Relaxed structures: Fd-3m La2Zr2O7(110) on P42/mnm TiO2(100)

1 cell of La2Zr2O7(110) on 6 of TiO2(100), with [1-10] along [01-2]; the film is strained by +4.2% and −5.0% in the plane and +0.7% along its normal. The learned potential PET-MAD placed the film on the substrate, for up to three pairs of terminations. DFT then relaxed up to 6 Å on each side of the interface, with the rest of the substrate held and the rest of the film rigid, and the same atoms of each slab alone.

The interface (20 La, 166 O, 48 Ti and 20 Zr atoms), relaxed in r2SCAN+rVV10:
254
Lattice="5.9148 4.5875 0 -5.9148 9.175 0 0 0 53.76" pbc="T T F"
O -0.002 1.715 7.453
O -2.959 6.302 7.453
O -0.002 6.302 7.453
O 2.956 6.302 7.453
O -2.959 10.89 7.453
O -0.002 10.89 7.453
Ti 1.475 2.211 8.428
Ti -1.482 6.798 8.428
Ti 1.475 6.798 8.428
Ti 4.433 6.798 8.428
Ti -1.482 11.386 8.428
Ti 1.475 11.386 8.428
O 0.003 3.413 9.21
O 2.96 3.413 9.21
O -2.955 8 9.21
O 0.003 8 9.21
O 2.96 8 9.21
O 0.003 12.588 9.21
O -1.478 5.592 9.796
O 1.48 5.592 9.796
O 4.437 5.592 9.796
O -4.435 10.18 9.796
O -1.478 10.18 9.796
O 1.48 10.18 9.796
Ti -0.01 4.555 10.67
Ti 2.948 4.555 10.67
Ti -2.967 9.142 10.67
Ti -0.01 9.142 10.67
Ti 2.948 9.142 10.67
Ti -0.01 13.73 10.67
O -1.479 3.74 11.565
O 1.478 3.74 11.565
O 4.436 3.74 11.565
O -4.437 8.327 11.565
O -1.479 8.327 11.565
O 1.478 8.327 11.565
O 0.001 1.45 12.079
O -2.957 6.037 12.079
O 0 6.037 12.079
O 2.958 6.037 12.079
O -2.957 10.625 12.079
O 0 10.625 12.079
Ti -1.479 2.294 12.983
Ti 1.479 2.294 12.983
Ti -4.436 6.881 12.983
Ti -1.479 6.881 12.983
Ti 1.479 6.881 12.983
Ti -1.479 11.469 12.983
O 0 3.192 13.881
O 2.957 3.192 13.881
O -2.957 7.779 13.881
O 0 7.779 13.881
O 2.957 7.779 13.881
O 0 12.367 13.881
O -1.479 5.485 14.379
O 1.479 5.485 14.379
O 4.436 5.485 14.379
O -4.436 10.073 14.379
O -1.479 10.073 14.379
O 1.479 10.073 14.379
Ti 0 0 15.277
Ti -2.957 4.588 15.277
Ti 0 4.588 15.277
Ti 2.957 4.587 15.277
Ti -2.957 9.175 15.277
Ti 0 9.175 15.277
O -1.479 3.689 16.175
O 1.479 3.689 16.175
O 4.436 3.689 16.175
O -4.436 8.277 16.175
O -1.479 8.277 16.175
O 1.479 8.277 16.175
O 0 1.396 16.673
O -2.957 5.983 16.673
O 0 5.983 16.673
O 2.957 5.983 16.673
O -2.957 10.571 16.673
O 0 10.571 16.673
Ti -1.479 2.294 17.571
Ti 1.479 2.294 17.571
Ti -4.436 6.881 17.571
Ti -1.479 6.881 17.571
Ti 1.479 6.881 17.571
Ti -1.479 11.469 17.571
O 0 3.192 18.469
O 2.957 3.192 18.469
O -2.957 7.779 18.469
O 0 7.779 18.469
O 2.957 7.779 18.469
O 0 12.367 18.469
O -1.479 5.485 18.966
O 1.479 5.485 18.966
O 4.436 5.485 18.966
O -4.436 10.073 18.966
O -1.479 10.073 18.966
O 1.479 10.073 18.966
Ti 0 0 19.864
Ti -2.957 4.588 19.864
Ti 0 4.588 19.864
Ti 2.957 4.587 19.864
Ti -2.957 9.175 19.864
Ti 0 9.175 19.864
O 4.448 3.702 20.74
O -4.443 8.285 20.739
O -1.486 8.284 20.734
O 1.483 8.271 20.743
O -1.473 3.711 20.761
O 1.476 3.727 20.763
O 0.015 1.403 21.328
O -2.977 5.994 21.278
O 0.001 5.98 21.296
O 2.992 5.958 21.311
O -2.979 10.581 21.313
O -0.011 10.572 21.283
Ti 1.527 6.74 22.135
Ti -1.505 6.86 22.107
Ti 1.394 11.457 22.094
Ti -1.34 2.271 22.214
Ti -1.614 11.529 22.179
Ti 1.503 2.446 22.35
O -0.003 7.885 22.946
O 2.969 7.855 22.95
O 2.981 3.303 23.033
O -2.977 7.902 22.966
O -0.013 12.471 23.044
O -0.006 3.334 23.097
O -1.508 5.748 23.623
O 1.488 10.296 23.605
O 1.519 5.702 23.717
O -4.448 10.278 23.718
O -1.481 10.281 23.656
O 4.466 5.736 23.765
Ti -2.931 4.559 24.145
Ti -0.079 9.117 24.227
Ti -2.993 9.071 24.343
Ti 0.011 13.657 24.426
Ti 0.137 4.75 24.734
Ti 3.081 5.063 25.054
O 1.469 8.545 25.216
O -1.481 8.44 25.283
O -1.617 4.156 25.445
O -4.386 8.465 25.377
O 1.57 3.879 25.541
O 4.549 4.081 25.584
O 0.214 5.972 26.133
O 2.898 6.205 26.432
La -1.971 6.138 26.958
Zr 1.304 7.673 27.082
O -0.545 7.913 27.745
O 1.886 9.623 27.675
La 1.266 4.056 28.07
O -3.193 7.653 28.418
O -1.012 4.562 28.656
O -0.809 10.74 28.739
O 0.696 1.851 28.858
La 4.202 6.501 28.918
O 1.779 6.948 28.889
O 3.27 4.409 28.977
Zr -1.728 8.945 29.027
Zr 1.135 11.062 29.023
O 0.678 12.525 30.439
O -0.871 7.873 30.477
O -2.68 9.922 30.525
O 1.719 9.871 30.515
La 4.058 3.194 30.741
Zr -4.731 10.089 30.729
La -1.584 5.275 30.832
Zr 1.22 7.68 30.816
O 5.088 5.643 31.066
O 3.241 7.573 31.08
O 1.633 2.837 31.309
O 0.745 5.777 31.303
O -0.785 3.889 32.705
Zr 1.219 4.291 32.705
O 3.223 4.694 32.71
O -2.419 6.604 32.708
Zr 4.178 6.585 32.707
O 0.764 8.462 32.706
La -1.739 8.88 32.707
O -4.244 9.3 32.707
O -1.062 11.153 32.707
La 1.217 11.175 32.706
O 1.676 2.933 34.289
O 0.76 5.649 34.291
O 5.123 5.633 34.314
O 3.227 7.536 34.31
La -1.739 5.438 34.625
Zr 1.219 7.732 34.625
Zr -4.699 10.026 34.626
La -1.74 12.321 34.626
O -0.79 7.928 34.94
O -2.692 9.825 34.943
O 1.678 9.818 34.958
O 0.758 12.528 34.958
O 0.764 1.581 36.544
O -1.062 4.272 36.545
La 1.217 4.294 36.544
O 3.496 4.31 36.545
La 4.176 6.586 36.544
O -2.692 6.988 36.547
O 1.671 7.007 36.545
Zr -1.737 8.878 36.544
O -0.785 10.77 36.542
Zr 1.219 11.172 36.542
O -2.688 9.83 38.148
O 1.676 9.815 38.126
O 0.76 12.531 38.129
O -0.792 7.927 38.152
La -1.74 5.439 38.463
Zr 1.216 7.733 38.463
Zr -4.696 10.026 38.462
La -1.739 12.319 38.462
O 1.678 2.936 38.796
O 0.758 5.647 38.796
O 5.125 5.635 38.777
O 3.223 7.531 38.781
O -0.785 3.889 40.38
Zr 1.219 4.291 40.38
O 3.223 4.694 40.385
O -2.419 6.604 40.383
Zr 4.178 6.585 40.382
O 0.764 8.462 40.381
La -1.739 8.88 40.382
O -4.244 9.3 40.383
O -1.062 11.153 40.382
La 1.217 11.175 40.381
O 1.68 2.906 41.873
O 0.752 5.689 41.876
O 5.142 5.67 41.961
O 3.224 7.575 41.973
La -1.663 5.283 42.162
Zr 1.219 7.661 42.234
Zr -4.703 10.093 42.408
La -1.767 12.338 42.421
O 1.696 9.817 42.574
O -0.816 7.823 42.694
O -2.687 9.81 42.651
O 0.707 12.521 42.688
O 1.716 6.941 44.131
Zr 1.147 10.988 44.103
O 0.692 1.877 44.208
O -1.136 4.539 44.238
O 3.454 4.479 44.158
La 4.251 6.626 44.213
Zr -1.662 8.813 44.198
O -0.828 10.707 44.31
La 1.254 4.273 44.429
O -3.074 7.402 44.665
O 1.673 9.677 45.585
O -0.681 8 45.773
Zr 1.345 7.551 45.953
La -1.897 5.546 46.082
O 0.645 5.623 46.311
O 3.346 7.709 46.327

The strained slab of Fd-3m La2Zr2O7(110) alone (20 La, 70 O and 20 Zr atoms), relaxed in r2SCAN+rVV10:
110
Lattice="5.9148 4.5875 0 -5.9148 9.175 0 0 0 33.6" pbc="T T F"
O 0.734 5.499 7.046
O 3.457 7.575 7.019
La -1.756 5.419 7.26
Zr 1.463 7.425 7.383
O -0.57 7.875 7.561
O 1.792 9.551 7.74
O -2.943 7.256 8.671
La 1.372 4.153 8.947
O -0.697 10.569 9.027
O 0.82 1.745 9.138
O -1.015 4.378 9.11
La 4.37 6.496 9.112
Zr -1.548 8.682 9.143
O 3.583 4.341 9.171
O 1.835 6.821 9.204
Zr 1.27 10.857 9.233
O -0.699 7.681 10.644
O 0.836 12.392 10.645
O -2.558 9.684 10.695
O 1.828 9.682 10.758
Zr -4.58 9.958 10.934
La -1.641 12.211 10.93
Zr 1.341 7.533 11.11
La -1.549 5.163 11.175
O 5.265 5.534 11.38
O 3.345 7.432 11.366
O 1.811 2.782 11.456
O 0.874 5.554 11.456
O -0.663 3.757 12.96
Zr 1.341 4.159 12.961
O 3.345 4.563 12.966
O -2.297 6.472 12.964
Zr 4.3 6.453 12.963
O 0.886 8.33 12.962
La -1.617 8.748 12.963
O -4.122 9.169 12.963
O -0.94 11.022 12.963
La 1.339 11.044 12.962
O 1.798 2.802 14.545
O 0.882 5.518 14.547
O 5.245 5.502 14.57
O 3.349 7.404 14.566
La -1.617 5.307 14.881
Zr 1.341 7.6 14.881
Zr -4.577 9.895 14.882
La -1.618 12.189 14.882
O -5.035 7.809 15.214
O -0.668 7.797 15.196
O -2.57 9.693 15.199
O 1.8 9.686 15.214
O 0.886 1.449 16.8
O -0.94 4.141 16.801
La 1.339 4.163 16.8
O 3.618 4.178 16.801
La 4.298 6.455 16.8
O -2.57 6.857 16.803
O 1.793 6.875 16.801
Zr -1.615 8.747 16.8
O -0.663 10.638 16.798
Zr 1.341 11.04 16.798
O -5.033 7.812 18.385
O -0.67 7.796 18.408
O -2.566 9.698 18.404
O 1.797 9.683 18.382
La -1.618 5.308 18.719
Zr 1.338 7.601 18.719
Zr -4.574 9.894 18.718
La -1.617 12.188 18.718
O 5.247 5.503 19.033
O 3.345 7.399 19.037
O 1.8 2.805 19.052
O 0.88 5.516 19.052
O -0.663 3.757 20.636
Zr 1.341 4.159 20.636
O 3.345 4.563 20.641
O -2.297 6.472 20.639
Zr 4.3 6.453 20.638
O 0.886 8.33 20.637
La -1.617 8.748 20.638
O -4.122 9.169 20.639
O -0.94 11.022 20.638
La 1.339 11.044 20.637
O 1.802 2.775 22.129
O 0.874 5.558 22.132
O 5.264 5.538 22.217
O 3.346 7.443 22.229
La -1.541 5.151 22.418
Zr 1.341 7.53 22.49
Zr -4.581 9.961 22.664
La -1.645 12.207 22.677
O 1.818 9.685 22.83
O -2.565 9.679 22.907
O 0.829 12.389 22.944
O -0.694 7.691 22.95
O 3.576 4.347 24.413
O 1.838 6.81 24.387
Zr 1.268 10.857 24.359
O 0.814 1.745 24.464
O -1.014 4.408 24.494
La 4.373 6.494 24.469
Zr -1.54 8.681 24.454
O -0.706 10.575 24.566
La 1.376 4.141 24.684
O -2.952 7.27 24.921
O 1.795 9.545 25.841
O -0.559 7.869 26.029
Zr 1.467 7.42 26.209
La -1.775 5.414 26.338
O 0.767 5.491 26.566
O 3.468 7.577 26.583
